Relaxed point defects in Zn2Al2S5 (P21)

Each is one defect in a periodic cell, named by the atoms that it adds and removes. Nearby atoms may have rearranged, and its site needn't be the most stable one. Unless it was free, the lattice is the bulk crystal's, which may come from another functional.

Al in place of one S atom (Al17S39Zn16, charge +4, atomic moments summing to 0.3 μB), loosely relaxed in r2SCAN:
72
Lattice="-3.2635 6.1476 -9.3459 -3.2635 -6.1476 -9.3459 -13.0151 0 0.0049" pbc="T T T"
S -15.249 0.614 -16.888
S -8.724 0.652 -16.871
Zn -14.106 -0.03 -15.028
Zn -7.523 -0.017 -15.047
S -14.064 -2.407 -14.926
S -7.515 -2.407 -14.908
S -11.87 0.736 -14.898
S -5.365 0.762 -14.918
S -17.396 -2.311 -13.084
S -10.88 -2.349 -13.061
Al -17.362 -0.048 -13.072
S -8.718 0.64 -13.05
S -15.214 0.686 -13.058
Zn -8.671 -3.083 -12.954
Al -10.905 -0.078 -13.019
Zn -15.205 -3.086 -12.933
Zn -15.289 3.037 -12.927
Zn -8.913 2.871 -12.577
Zn -7.463 -0.188 -11.224
S -11.87 0.759 -11.173
S -5.364 0.765 -11.204
S -7.486 -2.459 -11.098
S -14.014 -2.402 -11.121
Zn -14.099 -0.105 -11.104
S -14.058 3.719 -11.135
S -7.482 3.689 -11.075
Al -4.231 -0.063 -9.451
Al -15.145 -3.121 -9.35
Al -8.747 -3.149 -9.421
S -4.268 -2.308 -9.388
S -10.789 3.833 -9.392
S -4.292 3.848 -9.405
S -15.183 -5.382 -9.266
S -10.81 -2.33 -9.342
Al -10.905 -0.09 -9.327
S -8.668 0.739 -9.27
Al -15.184 3.056 -9.331
Al -8.681 3.152 -9.277
Al -10.816 6.12 -9.32
Al -4.267 6.131 -9.337
S -8.686 -5.388 -9.25
S -15.206 0.775 -9.23
Zn -5.227 -3.262 -7.586
Zn -11.982 -3.252 -7.527
S -14.114 -2.293 -7.507
S -11.951 0.68 -7.546
S -5.435 0.663 -7.538
Zn -11.94 2.993 -7.54
Zn -5.36 3.157 -7.527
S -14.113 3.842 -7.486
S -7.567 -2.345 -7.444
Al -7.583 -0.05 -7.44
S -7.586 3.781 -7.426
Al -2.119 -3.126 -5.704
Zn -11.002 -0.112 -5.666
S -10.829 -2.43 -5.581
Zn -4.244 0.325 -5.563
S -8.612 0.737 -5.558
S -2.05 0.76 -5.598
Al -8.646 3.127 -5.574
Al -2.049 3.059 -5.626
Al -8.712 -3.182 -5.533
S -14.226 -2.318 -3.798
S -7.609 -2.306 -3.797
Al -14.13 -0.062 -3.683
S -11.966 0.684 -3.714
S -5.441 0.651 -3.667
Al -7.59 -0.072 -3.602
Zn -10.84 -0.137 -1.762
S -8.639 0.749 -1.838
S -2.105 0.746 -1.835
Zn -4.24 -0.132 -1.703

Al in place of one S atom (Al17S39Zn16, charge -2, atomic moments summing to 0.5 μB), loosely relaxed in r2SCAN:
72
Lattice="-3.2635 6.1476 -9.3459 -3.2635 -6.1476 -9.3459 -13.0151 0 0.0049" pbc="T T T"
S -8.835 0.495 -16.994
S -15.219 0.675 -16.892
Zn -7.578 0.271 -15.069
Zn -14.089 0.008 -15.024
S -14.102 -2.364 -14.932
S -7.573 -2.269 -14.924
S -5.286 0.705 -14.938
S -11.906 0.823 -14.872
S -17.411 -2.269 -13.086
S -10.964 -2.275 -13.117
S -15.231 0.715 -13.066
Zn -15.247 -3.104 -12.977
Zn -8.734 -3.009 -12.981
Al -17.407 -0.009 -13.03
Al -10.907 -0.022 -13.038
S -8.773 0.684 -13.031
Zn -15.192 3.098 -12.982
Zn -8.935 3.152 -13.008
S -11.931 0.755 -11.184
S -5.406 0.757 -11.178
S -14.097 -2.406 -11.143
S -7.563 -2.386 -11.117
Zn -14.118 -0.107 -11.125
Zn -7.601 -0.082 -11.127
S -14.078 3.744 -11.091
S -7.672 3.747 -11.116
S -10.839 -2.264 -9.464
Al -8.75 -3.08 -9.363
S -4.347 -2.283 -9.373
S -4.331 3.828 -9.437
Al -4.356 6.091 -9.408
S -8.736 -5.353 -9.331
S -15.288 -5.344 -9.316
Al -15.26 -3.06 -9.342
Al -10.825 0.001 -9.346
Al -4.351 -0.016 -9.295
S -15.241 0.775 -9.3
S -8.727 0.796 -9.277
Al -15.252 3.043 -9.332
Al -8.736 3.072 -9.309
S -10.849 3.866 -9.344
Al -10.829 6.135 -9.337
Zn -11.903 -3.173 -7.615
S -14.034 -2.338 -7.592
S -11.978 0.687 -7.561
Zn -5.503 -3.351 -7.504
S -7.69 -2.332 -7.53
S -5.451 0.777 -7.542
Zn -11.999 2.993 -7.528
Zn -5.419 3.053 -7.523
S -7.671 3.828 -7.456
S -14.17 3.855 -7.5
Al -2.127 -3.115 -5.769
Zn -10.866 -0.024 -5.693
Zn -4.26 -0.042 -5.663
Al -8.634 -3.045 -5.632
S -10.82 -2.381 -5.644
Al -4.429 -2.386 -5.588
S -2.08 0.909 -5.58
Al -8.675 3.056 -5.619
Al -2.159 3.136 -5.604
S -8.685 0.8 -5.535
S -14.075 -2.29 -3.878
Al -14.169 -0.046 -3.778
S -7.914 -2.231 -3.665
Al -7.674 0.016 -3.679
S -11.985 0.685 -3.724
S -5.554 0.813 -3.71
Zn -4.389 -0.109 -1.864
S -2.17 0.699 -1.913
Zn -10.854 -0.101 -1.761
S -8.682 0.781 -1.805

Al in place of one Zn atom (Al17S40Zn15, charge +1), loosely relaxed in r2SCAN:
72
Lattice="-3.2635 6.1476 -9.3459 -3.2635 -6.1476 -9.3459 -13.0151 0 0.0049" pbc="T T T"
Al -7.589 -0.024 -18.649
S -15.202 0.69 -16.906
S -8.752 0.683 -16.895
Zn -14.093 -0.015 -15.036
Zn -7.584 0.002 -15.05
S -14.064 -2.377 -14.939
S -7.559 -2.367 -14.947
S -11.899 0.782 -14.903
S -5.39 0.782 -14.91
S -17.417 -2.286 -13.12
S -10.892 -2.285 -13.116
Al -17.409 -0.02 -13.051
S -15.245 0.698 -13.087
S -8.731 0.712 -13.085
Zn -15.219 -3.064 -12.975
Zn -8.697 -3.034 -12.987
Al -10.903 -0.014 -13.047
Zn -15.217 3.057 -12.976
Zn -8.721 3.065 -13.033
Zn -7.565 -0.082 -11.154
S -11.909 0.754 -11.194
S -5.393 0.773 -11.199
S -14.07 -2.392 -11.125
S -7.546 -2.396 -11.129
Zn -14.105 -0.088 -11.135
S -14.077 3.752 -11.125
S -7.612 3.835 -11.135
S -8.691 -5.368 -9.379
S -10.816 -2.274 -9.392
S -4.321 -2.273 -9.385
S -10.839 3.858 -9.382
S -4.325 3.865 -9.386
Al -10.847 6.116 -9.351
S -15.259 -5.346 -9.33
Al -15.23 -3.07 -9.347
Al -8.711 -3.04 -9.346
Al -10.814 0.004 -9.347
Al -4.316 0.001 -9.343
S -15.226 0.794 -9.298
S -8.701 0.811 -9.33
Al -15.227 3.063 -9.34
Al -8.74 3.073 -9.309
Zn -5.433 -3.159 -7.554
S -11.96 0.679 -7.555
S -5.479 0.683 -7.555
Zn -11.938 -3.152 -7.547
S -14.135 -2.329 -7.492
S -7.633 -2.337 -7.484
Zn -11.96 2.98 -7.531
Zn -5.437 2.985 -7.543
S -14.142 3.836 -7.491
S -7.635 3.828 -7.484
Zn -10.825 -0.005 -5.699
Zn -4.296 -0.017 -5.748
Al -8.655 -3.104 -5.63
Al -2.119 -3.105 -5.643
S -10.81 -2.369 -5.591
S -4.287 -2.369 -5.605
S -8.62 0.788 -5.55
S -2.131 0.799 -5.573
Al -8.636 3.056 -5.616
Al -2.124 3.07 -5.637
S -14.153 -2.292 -3.779
S -7.643 -2.291 -3.784
Al -14.144 -0.038 -3.749
Al -7.664 -0.035 -3.696
S -11.998 0.709 -3.737
S -5.444 0.681 -3.707
S -2.203 0.711 -1.859
Zn -10.856 -0.1 -1.796
Al -4.347 -0.069 -1.823
S -8.651 0.753 -1.846

Zn in place of one Al atom (Al35S90Zn37, charge -1), relaxed in r2SCAN:
162
Lattice="9.7516 6.1476 -9.3508 -9.7711 6.1476 -9.3434 -3.2441 12.2952 9.3483" pbc="T T T"
Zn -1.022 12.304 -15.057
S -1.055 9.916 -14.948
S 1.146 13.006 -14.934
S -1.088 16.086 -14.935
S -4.394 10.015 -13.141
S 2.109 9.984 -13.122
Al -4.381 12.283 -13.054
Al 2.097 12.262 -13.087
S -2.225 13.007 -13.099
Zn -2.197 9.23 -12.988
Zn 4.297 9.217 -12.982
Zn -2.189 15.391 -13.018
Zn -1.08 12.216 -11.159
S -5.401 13.039 -11.197
S 1.114 13.038 -11.206
S -1.052 9.908 -11.134
S 5.444 9.899 -11.129
S -1.068 16.055 -11.131
Zn -1.082 18.353 -11.143
Al -2.204 9.219 -9.351
S -4.298 10.021 -9.393
S 2.188 10.012 -9.384
Al 2.191 12.287 -9.355
Al -2.214 15.362 -9.354
S -4.317 16.167 -9.378
S 2.191 16.161 -9.38
Al -4.307 6.143 -9.341
Al 8.711 6.155 -9.333
S -2.203 6.944 -9.314
S 4.298 6.94 -9.314
S -8.713 6.958 -9.306
Al -8.682 9.242 -9.314
Al 4.294 9.215 -9.342
Al -4.306 12.286 -9.347
S -2.204 13.092 -9.316
S 4.294 13.089 -9.314
Al -4.314 18.437 -9.342
S -2.213 19.24 -9.306
Al -2.216 21.511 -9.344
S -5.455 6.836 -7.567
S 1.046 6.828 -7.568
S 7.559 6.838 -7.555
Zn -5.485 9.148 -7.577
Zn 1.066 9.13 -7.551
S -5.453 12.98 -7.563
S 1.043 12.976 -7.566
Zn 1.065 15.275 -7.555
S -5.466 19.124 -7.559
S 1.046 19.122 -7.565
Zn 7.602 9.153 -7.502
S -7.595 10.031 -7.536
S -1.123 9.968 -7.491
S 5.375 9.965 -7.493
Zn -5.439 15.274 -7.548
S -7.637 16.106 -7.483
S -1.129 16.115 -7.494
Zn -5.435 21.426 -7.544
S -1.122 22.254 -7.493
Zn 2.179 6.142 -5.709
Zn -4.343 6.152 -5.7
Zn -4.332 12.275 -5.703
Zn 2.179 12.286 -5.712
Zn -4.327 18.433 -5.706
Zn 2.177 18.432 -5.711
S -4.303 3.779 -5.594
S 2.207 3.778 -5.607
S -2.138 6.936 -5.551
S 4.37 6.94 -5.55
Zn -8.611 9.181 -5.647
Al -2.149 9.201 -5.64
Al 4.371 9.207 -5.634
S -4.304 9.919 -5.604
S 2.201 9.925 -5.598
S -2.133 13.083 -5.552
S 4.371 13.083 -5.553
Al -8.647 15.328 -5.625
Al -2.136 15.345 -5.638
Al 4.369 15.345 -5.637
S -4.298 16.071 -5.594
S 2.204 16.069 -5.597
S -2.133 19.226 -5.557
Al -2.133 21.498 -5.63
S -8.649 13.076 -5.523
S -1.14 3.865 -3.799
S -1.141 10.015 -3.795
S 5.354 10.012 -3.779
S -7.64 16.161 -3.789
S -1.137 16.158 -3.792
S 5.364 16.161 -3.791
Al -1.133 6.131 -3.707
S -5.481 6.852 -3.741
S 1.031 6.854 -3.749
S -7.633 10.012 -3.721
Al -7.626 12.228 -3.691
Al -1.132 12.277 -3.707
Al 5.376 12.272 -3.708
S -5.468 13.004 -3.744
S 1.032 13 -3.747
S 7.533 13.005 -3.744
Al -7.634 18.424 -3.705
Al -1.13 18.423 -3.714
S 1.036 19.139 -3.747
S -5.472 19.152 -3.745
Zn 1.053 3.078 -3.639
Zn -5.487 9.238 -3.625
Zn 1.048 9.22 -3.637
Zn -5.453 15.357 -3.631
Zn 1.051 15.365 -3.635
S -2.141 13.042 -1.85
S -2.136 19.185 -1.854
S 4.373 19.188 -1.85
S 2.202 3.752 -1.804
Zn 2.178 6.045 -1.797
Zn -4.341 6.057 -1.807
S -2.139 6.886 -1.848
S -4.288 9.893 -1.774
S 2.194 9.904 -1.786
Zn -4.338 12.189 -1.802
Zn 2.177 12.203 -1.798
S 4.366 13.045 -1.849
S -8.646 13.051 -1.845
S 2.197 16.05 -1.785
S -10.823 16.062 -1.779
S -4.305 16.051 -1.783
Zn -10.846 18.365 -1.781
Zn -4.332 18.351 -1.796
Zn 2.183 18.353 -1.796
S -8.643 19.19 -1.848
S -1.04 3.862 -0.024
Al -1.045 6.125 0.006
S 1.054 6.945 0.029
Al -5.456 9.213 -0.003
Al 1.05 9.211 0.002
S -1.052 10.016 -0.031
Al -7.562 12.284 -0.004
Al -1.05 12.285 -0.002
S -5.456 13.086 0.036
S 1.052 13.09 0.034
Al -5.457 15.356 -0.002
Al 1.051 15.361 0.001
S -7.555 16.164 -0.03
S -1.052 16.162 -0.041
S 5.455 16.172 -0.032
Al -1.047 18.434 -0.002
S -2.194 6.831 1.782
Zn -2.177 9.121 1.799
S -2.2 12.977 1.781
Zn -8.683 15.275 1.801
Zn -2.176 15.277 1.793
S -4.372 9.962 1.86
S -4.371 16.11 1.853
S 2.137 16.115 1.852
Zn -1.069 6.104 3.642
Zn -1.067 12.284 3.64
Al -5.387 15.347 3.71
Al 1.128 15.349 3.711
S -1.039 9.924 3.755
S -5.38 13.082 3.796
S 1.127 13.085 3.796
Al -4.375 12.277 5.642
S -2.213 13.004 5.597
Zn -2.196 9.215 5.717
